Relaxed structures: MoO3 on PdS2

In the stack, the two sheets are strained by up to about 3% to share a cell.

The stack (Mo20O60Pd10S20), relaxed in r2SCAN+rVV10:
110
Lattice="11.9031 0 0 0.2996 12.2312 0 0 0 24.4205" pbc="T T F"
S 5.76 0.771 6.981
S 10.301 1.52 6.963
S 1.064 3.203 6.99
S 5.584 3.963 6.979
S 8.276 5.661 6.998
S 0.881 6.41 6.963
S 3.563 8.126 6.952
S 8.085 8.848 6.995
S 10.765 10.556 6.959
S 3.386 11.31 6.987
Pd 7.199 2.447 7.649
Pd 2.495 4.888 7.639
Pd 8.598 11.003 7.638
Pd 3.602 1.226 7.679
Pd 10.805 3.665 7.667
Pd 6.105 6.113 7.651
Pd 9.708 7.341 7.674
Pd 1.402 8.562 7.651
Pd 4.998 9.789 7.664
Pd 12.201 12.227 7.662
S 8.809 0.923 8.274
S 4.116 3.386 8.339
S 8.64 4.113 8.345
S 11.332 5.824 8.33
S 3.937 6.562 8.27
S 6.609 8.266 8.34
S 11.138 9.029 8.328
S 1.917 10.707 8.331
S 6.444 11.464 8.336
S 1.43 1.668 8.354
O 9.556 0.983 11.202
O 5.989 2.193 11.158
O 2.436 3.428 11.165
O 10.784 4.628 11.172
O 7.244 5.873 11.163
O 3.708 7.121 11.207
O 0.203 8.293 11.173
O 8.539 9.542 11.159
O 4.979 10.744 11.165
O 1.437 12.008 11.179
Mo 5.932 2.066 12.831
Mo 2.39 3.289 12.838
Mo 10.75 4.507 12.845
Mo 7.211 5.735 12.834
Mo 12.032 8.176 12.846
Mo 8.491 9.404 12.831
Mo 4.949 10.626 12.838
Mo 1.408 11.85 12.85
Mo 9.472 0.837 12.869
Mo 3.668 6.955 12.873
O 5.354 0.408 13.048
O 7.915 7.746 13.049
O 1.815 1.633 13.058
O 10.173 2.855 13.077
O 6.634 4.077 13.051
O 3.09 5.295 13.066
O 11.453 6.52 13.061
O 4.373 8.974 13.076
O 0.831 10.192 13.053
O 9.19 11.409 13.064
O 4.241 2.9 13.345
O 9.057 5.347 13.347
O 10.34 9.014 13.345
O 6.799 10.239 13.344
O 11.322 0.451 13.375
O 7.776 1.677 13.357
O 0.697 4.122 13.351
O 5.521 6.568 13.361
O 1.973 7.793 13.373
O 3.257 11.463 13.35
O 9.561 1.099 15.204
O 6.019 2.322 15.204
O 2.479 3.542 15.199
O 10.842 4.769 15.202
O 7.302 5.991 15.203
O 3.761 7.215 15.204
O 0.216 8.438 15.206
O 8.579 9.657 15.2
O 5.041 10.885 15.202
O 1.501 12.107 15.202
O 3.63 1.156 15.487
O 0.087 2.379 15.491
O 8.449 3.602 15.489
O 4.908 4.826 15.487
O 1.368 6.047 15.493
O 9.73 7.271 15.487
O 6.189 8.495 15.49
O 2.648 9.718 15.491
O 11.009 10.941 15.488
O 7.47 12.163 15.49
Mo 11.418 0.731 15.715
Mo 7.871 1.955 15.714
Mo 4.334 3.177 15.712
Mo 0.794 4.399 15.712
Mo 9.156 5.623 15.713
Mo 5.619 6.845 15.715
Mo 2.071 8.072 15.715
Mo 10.432 9.293 15.713
Mo 6.896 10.515 15.712
Mo 3.357 11.739 15.714
O 11.369 0.587 17.379
O 7.826 1.814 17.378
O 4.284 3.039 17.376
O 0.746 4.256 17.376
O 9.108 5.485 17.377
O 5.568 6.704 17.379
O 2.025 7.928 17.379
O 10.384 9.154 17.377
O 6.848 10.372 17.376
O 3.306 11.601 17.377
